Relaxed structures: Pm-3m Ni3Ge(110) on P63/mmc PtSn(10-10)

4 cells of Ni3Ge(110) on 3 of PtSn(10-10), with [001] along [1-21-3]; the film is strained by +1.5% and −5.0% in the plane and +2.2% along its normal. The learned potential PET-MAD placed the film on the substrate, for up to three pairs of terminations. DFT then relaxed up to 6 Å on each side of the interface, with the rest of the substrate held and the rest of the film rigid, and the same atoms of each slab alone.

The interface (20 Ge, 60 Ni, 24 Pt and 24 Sn atoms), relaxed in r2SCAN+rVV10:
128
Lattice="4.1281 5.4663 0 -8.2561 5.4663 0 0 0 40.32" pbc="T T F"
Sn -0.001 1.37 7.398
Sn -4.129 6.836 7.398
Sn -0.001 6.836 7.398
Pt -2.067 2.757 8.455
Pt 2.061 2.757 8.455
Pt -6.196 5.452 8.458
Pt -2.068 5.452 8.458
Pt 2.06 5.452 8.458
Pt -2.067 8.223 8.455
Sn -4.129 4.101 9.592
Sn -0.001 4.101 9.592
Sn -4.129 9.567 9.592
Sn -2.062 1.369 10.79
Sn -6.19 6.836 10.79
Sn -2.062 6.836 10.79
Pt -4.129 2.734 11.971
Pt -0.001 2.734 11.971
Pt -4.13 5.465 11.969
Pt -0.002 5.466 11.969
Pt 4.126 5.465 11.969
Pt -4.129 8.2 11.971
Sn -6.192 4.1 13.145
Sn -2.064 4.1 13.145
Sn 2.064 4.1 13.145
Sn 0 1.367 14.337
Sn -4.128 6.833 14.337
Sn 0 6.833 14.337
Pt -2.045 2.731 15.538
Pt 2.04 2.738 15.535
Pt -6.189 5.475 15.518
Pt -2.036 5.463 15.532
Pt 2.045 5.467 15.54
Pt -2.072 8.194 15.515
Sn -4.123 4.096 16.681
Sn -4.134 9.563 16.699
Sn -0.001 4.102 16.84
Sn -2.033 6.785 17.879
Sn 2.054 6.834 17.904
Sn -6.229 6.894 17.884
Pt -4.068 5.51 19.031
Pt -0.03 8.123 19.048
Pt 0.015 0.085 19.05
Pt -4.191 8.148 19.08
Pt -0.042 2.726 19.24
Pt 0.021 5.481 19.254
Sn -6.195 4.114 19.664
Sn -2.23 3.931 20.198
Sn 2.216 4.277 20.196
Ni -0.832 0.983 21.448
Ni -3.132 6.222 21.437
Ni 0.756 7.28 21.473
Ni -5.231 7.505 21.463
Ni 0.724 3.162 21.698
Ni -7.312 4.851 21.698
Ni -0.822 5.149 21.695
Ni -1.026 8.865 21.727
Ni -3.036 4.098 22.669
Ni 2.96 4.166 22.685
Ge -5.165 5.516 22.747
Ge -3.191 8.203 22.745
Ge -1.16 2.764 22.948
Ge 1.072 5.485 22.945
Ni -7.171 6.798 23.002
Ni -1.192 6.936 23.031
Ni -3.152 2.1 24.095
Ni -3.217 6.096 24.071
Ni 3.065 6.158 24.098
Ni -5.143 7.618 24.076
Ni -3.182 10.188 24.145
Ni 0.985 3.434 24.162
Ni -5.146 3.546 24.16
Ni -1.077 4.822 24.16
Ge 0.985 1.38 25.43
Ni -1.08 2.748 25.411
Ge -3.134 4.132 25.411
Ge 3.051 4.126 25.406
Ni 0.992 5.509 25.409
Ni -5.248 5.556 25.382
Ge -1.073 6.876 25.438
Ni -3.095 8.169 25.364
Ni -3.145 2.084 26.672
Ni 0.988 3.446 26.678
Ni -5.202 3.47 26.673
Ni -1.073 4.811 26.679
Ni -3.15 6.164 26.668
Ni 3.055 6.174 26.674
Ni -5.191 7.565 26.669
Ni -3.148 10.252 26.667
Ni 0.988 1.396 27.947
Ge -1.076 2.763 27.947
Ni -3.14 4.129 27.947
Ni 3.052 4.129 27.947
Ge -5.204 5.496 27.947
Ge 0.988 5.496 27.947
Ni -1.076 6.862 27.947
Ge -3.14 8.229 27.947
Ni -1.074 0.713 29.213
Ni -3.139 2.078 29.21
Ni -5.202 3.447 29.213
Ni 0.99 3.447 29.213
Ni -7.266 4.811 29.21
Ni -1.074 4.811 29.21
Ni -3.138 6.18 29.213
Ni -5.202 7.544 29.21
Ge 0.987 1.397 30.475
Ni -1.077 2.764 30.472
Ge -3.141 4.13 30.475
Ge 3.051 4.13 30.475
Ni -5.205 5.498 30.472
Ni 0.987 5.498 30.472
Ge -1.077 6.863 30.475
Ni -3.141 8.231 30.472
Ni -3.137 2.082 31.773
Ni 0.982 3.446 31.773
Ni -7.265 4.815 31.773
Ni -1.073 4.815 31.773
Ni -3.146 6.179 31.773
Ni 3.046 6.179 31.773
Ni -5.201 7.548 31.773
Ni -1.082 8.912 31.773
Ni 0.987 1.399 32.968
Ge -1.077 2.766 32.957
Ni -3.141 4.132 32.968
Ni 3.051 4.132 32.968
Ge -5.205 5.499 32.957
Ge 0.987 5.499 32.957
Ni -1.077 6.865 32.968
Ge -3.141 8.232 32.957

The strained slab of Pm-3m Ni3Ge(110) alone (20 Ge and 60 Ni atoms), relaxed in r2SCAN+rVV10:
80
Lattice="4.1281 5.4663 0 -8.2561 5.4663 0 0 0 25.6" pbc="T T F"
Ni -1.059 0.717 7.148
Ni -5.188 3.45 7.148
Ni 1.005 3.45 7.148
Ni -1.095 4.812 7.148
Ni -3.123 6.183 7.148
Ni -5.223 7.545 7.148
Ni 0.969 7.545 7.148
Ni -3.159 10.278 7.148
Ge -1.077 2.764 8.236
Ge -5.205 5.497 8.236
Ge 0.987 5.497 8.236
Ge -3.141 8.23 8.236
Ni 0.987 1.398 8.315
Ni -3.141 4.131 8.315
Ni 3.051 4.131 8.315
Ni -1.077 6.864 8.315
Ni -3.139 2.083 9.601
Ni 0.986 3.445 9.601
Ni -7.267 4.816 9.601
Ni -1.075 4.816 9.601
Ni -3.142 6.178 9.601
Ni 3.05 6.178 9.601
Ni -5.203 7.549 9.601
Ni -1.078 8.911 9.601
Ni -1.077 2.764 10.839
Ni -5.205 5.497 10.839
Ni 0.987 5.497 10.839
Ni -3.141 8.23 10.839
Ge 0.987 1.397 10.858
Ge -3.141 4.13 10.858
Ge 3.051 4.13 10.858
Ge -1.077 6.863 10.858
Ni -1.077 0.714 12.129
Ni -3.141 2.08 12.128
Ni -5.205 3.447 12.129
Ni 0.987 3.447 12.129
Ni -7.269 4.813 12.128
Ni -1.077 4.813 12.128
Ni -3.141 6.18 12.129
Ni -5.205 7.546 12.128
Ni 0.987 1.397 13.394
Ge -1.077 2.763 13.394
Ni -3.141 4.13 13.394
Ni 3.051 4.13 13.394
Ge -5.205 5.496 13.394
Ge 0.987 5.496 13.394
Ni -1.077 6.863 13.394
Ge -3.141 8.229 13.394
Ni -1.075 0.714 14.661
Ni -3.139 2.079 14.658
Ni -5.204 3.447 14.661
Ni 0.989 3.447 14.661
Ni -7.268 4.812 14.658
Ni -1.075 4.812 14.658
Ni -3.139 6.18 14.661
Ni -5.203 7.545 14.658
Ge 0.986 1.397 15.923
Ni -1.078 2.765 15.919
Ge -3.142 4.13 15.923
Ge 3.05 4.13 15.923
Ni -5.206 5.498 15.919
Ni 0.986 5.498 15.919
Ge -1.078 6.864 15.923
Ni -3.142 8.232 15.919
Ni -3.138 2.083 17.22
Ni 0.981 3.447 17.22
Ni -7.266 4.816 17.22
Ni -1.074 4.816 17.22
Ni -3.147 6.18 17.22
Ni 3.045 6.18 17.22
Ni -5.202 7.549 17.22
Ni -1.083 8.913 17.22
Ni 0.986 1.399 18.415
Ge -1.078 2.767 18.404
Ni -3.142 4.132 18.415
Ni 3.05 4.132 18.415
Ge -5.206 5.5 18.404
Ge 0.986 5.5 18.404
Ni -1.078 6.866 18.415
Ge -3.142 8.233 18.404

The interface (20 Ge, 60 Ni, 24 Pt and 24 Sn atoms), relaxed in r2SCAN+rVV10:
128
Lattice="4.1281 5.4663 0 -8.2561 5.4663 0 0 0 40.32" pbc="T T F"
Sn -0.001 1.37 7.306
Sn -4.129 6.836 7.306
Sn -0.001 6.836 7.306
Pt -2.067 2.757 8.363
Pt 2.061 2.757 8.363
Pt -6.196 5.452 8.366
Pt -2.068 5.452 8.366
Pt 2.06 5.452 8.366
Pt -2.067 8.223 8.363
Sn -4.129 4.101 9.5
Sn -0.001 4.101 9.5
Sn -4.129 9.567 9.5
Sn -2.062 1.369 10.698
Sn -6.19 6.836 10.698
Sn -2.062 6.836 10.698
Pt -4.129 2.734 11.879
Pt -0.001 2.734 11.879
Pt -4.13 5.465 11.877
Pt -0.002 5.466 11.877
Pt 4.126 5.465 11.877
Pt -4.129 8.2 11.879
Sn -6.192 4.1 13.053
Sn -2.064 4.1 13.053
Sn 2.064 4.1 13.053
Sn 0 1.367 14.245
Sn -4.128 6.833 14.245
Sn 0 6.833 14.245
Pt -2.088 2.733 15.425
Pt -6.232 5.46 15.426
Pt -2.042 5.466 15.423
Pt -6.155 8.203 15.427
Pt 2.106 5.46 15.482
Pt -2.107 8.206 15.481
Sn 0.023 4.042 16.588
Sn -4.153 4.154 16.592
Sn -4.132 9.562 16.828
Sn -2.02 1.372 17.808
Sn -6.203 6.826 17.753
Sn -2.122 6.835 17.802
Pt 0.055 2.641 18.943
Pt 0.028 5.463 18.859
Pt -4.187 5.57 18.936
Pt -0.055 8.21 18.878
Pt -7.923 5.443 19.26
Pt -4.513 8.229 19.271
Sn -2.071 4.097 19.684
Sn 2.137 4.92 20.393
Sn -2.186 8.738 20.402
Ni 0.094 3.831 21.194
Ni -4.27 4.381 21.174
Ni -0.957 1.507 21.578
Ni -3.246 6.695 21.581
Ge -7.311 5.607 21.745
Ge -5.153 8.051 21.746
Ge -2.997 2.625 21.936
Ge -1.214 5.569 21.945
Ni 1.06 2.197 22.889
Ni 3.039 4.743 22.907
Ni -5.268 5.994 22.886
Ni 0.945 5.974 22.853
Ni -1.025 7.691 22.851
Ni -3.122 8.918 22.91
Ni -1.084 3.4 23.169
Ni -3.128 4.794 23.172
Ni -7.284 5.497 24.227
Ni -5.184 8.163 24.226
Ge -1.081 1.326 24.255
Ni -3.171 2.664 24.325
Ge -5.213 4.101 24.346
Ge 1 4.093 24.344
Ni -1.04 5.529 24.328
Ge -3.131 6.868 24.255
Ni 0.985 2.041 25.53
Ni 3.062 4.765 25.526
Ni -5.197 6.153 25.53
Ni -3.148 8.895 25.526
Ni -1.091 3.416 25.596
Ni -3.122 4.777 25.597
Ni 1.011 6.134 25.567
Ni -1.096 7.526 25.567
Ni -1.063 1.354 26.819
Ni -5.212 4.108 26.828
Ni 0.999 4.086 26.828
Ge -7.264 5.466 26.832
Ni -3.15 6.84 26.819
Ge -5.205 8.194 26.832
Ge -3.148 2.723 26.859
Ge -1.065 5.471 26.859
Ni 0.99 2.047 28.105
Ni -1.074 3.413 28.105
Ni -3.138 4.78 28.105
Ni 3.054 4.78 28.105
Ni -5.202 6.146 28.105
Ni 0.99 6.147 28.105
Ni -1.074 7.513 28.105
Ni -3.138 8.88 28.105
Ge -1.074 1.364 29.363
Ni -3.138 2.73 29.381
Ge -5.202 4.098 29.363
Ge 0.99 4.098 29.363
Ni -7.266 5.463 29.381
Ni -1.074 5.463 29.381
Ge -3.138 6.831 29.363
Ni -5.202 8.197 29.381
Ni 0.993 2.051 30.609
Ni -1.08 3.412 30.611
Ni -3.135 4.785 30.609
Ni 3.057 4.785 30.609
Ni -5.208 6.145 30.611
Ni 0.984 6.145 30.611
Ni -1.071 7.518 30.609
Ni -3.144 8.879 30.611
Ni -1.074 1.365 31.889
Ni -5.202 4.098 31.889
Ni 0.99 4.098 31.889
Ni -3.138 6.831 31.889
Ge -3.137 2.731 31.961
Ge -7.265 5.464 31.961
Ge -1.073 5.464 31.961
Ge -5.201 8.197 31.961
Ni 0.976 2.044 33.046
Ni -1.057 3.42 33.048
Ni -3.152 4.777 33.046
Ni 3.04 4.777 33.046
Ni -5.185 6.153 33.048
Ni 1.007 6.153 33.048
Ni -1.088 7.51 33.046
Ni -3.121 8.886 33.048

The strained slab of Pm-3m Ni3Ge(110) alone (20 Ge and 60 Ni atoms), relaxed in r2SCAN+rVV10:
80
Lattice="4.1281 5.4663 0 -8.2561 5.4663 0 0 0 25.6" pbc="T T F"
Ni -1.08 1.361 7.163
Ge -3.144 2.728 7.196
Ni -5.209 4.094 7.163
Ni 0.984 4.095 7.164
Ge -7.272 5.461 7.195
Ge -1.08 5.462 7.196
Ni -3.143 6.828 7.165
Ge -5.208 8.195 7.196
Ni 0.987 2.05 8.359
Ni -1.085 3.406 8.357
Ni -3.141 4.782 8.359
Ni 3.053 4.783 8.358
Ni -5.214 6.14 8.356
Ni 0.98 6.14 8.358
Ni -1.075 7.517 8.359
Ni -3.148 8.873 8.358
Ge -1.079 1.361 9.669
Ni -3.143 2.728 9.674
Ge -5.207 4.095 9.669
Ge 0.985 4.094 9.668
Ni -7.272 5.461 9.674
Ni -1.08 5.461 9.672
Ge -3.143 6.827 9.668
Ni -5.207 8.194 9.672
Ni 0.983 2.042 10.928
Ni -1.076 3.414 10.927
Ni -3.145 4.775 10.928
Ni 3.046 4.775 10.927
Ni -5.204 6.146 10.927
Ni 0.987 6.146 10.927
Ni -1.082 7.508 10.928
Ni -3.141 8.879 10.927
Ni -1.079 1.361 12.197
Ge -3.143 2.727 12.215
Ni -5.207 4.094 12.197
Ni 0.985 4.094 12.198
Ge -7.271 5.46 12.216
Ge -1.079 5.46 12.216
Ni -3.144 6.827 12.197
Ge -5.207 8.194 12.216
Ni 0.985 2.044 13.474
Ni -1.079 3.41 13.474
Ni -3.143 4.777 13.474
Ni 3.049 4.777 13.474
Ni -5.207 6.144 13.474
Ni 0.985 6.144 13.474
Ni -1.079 7.51 13.474
Ni -3.143 8.877 13.474
Ge -1.079 1.361 14.732
Ni -3.143 2.727 14.75
Ge -5.207 4.095 14.732
Ge 0.985 4.095 14.732
Ni -7.271 5.46 14.75
Ni -1.079 5.46 14.75
Ge -3.143 6.828 14.732
Ni -5.207 8.194 14.75
Ni 0.988 2.048 15.978
Ni -1.085 3.409 15.979
Ni -3.14 4.782 15.978
Ni 3.052 4.782 15.978
Ni -5.213 6.142 15.979
Ni 0.979 6.142 15.979
Ni -1.076 7.515 15.978
Ni -3.149 8.876 15.979
Ni -1.079 1.362 17.258
Ge -3.142 2.728 17.33
Ni -5.207 4.095 17.258
Ni 0.985 4.095 17.258
Ge -7.27 5.461 17.33
Ge -1.078 5.461 17.33
Ni -3.143 6.828 17.258
Ge -5.206 8.194 17.33
Ni 0.971 2.041 18.414
Ni -1.062 3.417 18.417
Ni -3.157 4.774 18.414
Ni 3.035 4.774 18.414
Ni -5.19 6.15 18.417
Ni 1.002 6.15 18.417
Ni -1.093 7.507 18.414
Ni -3.126 8.883 18.417
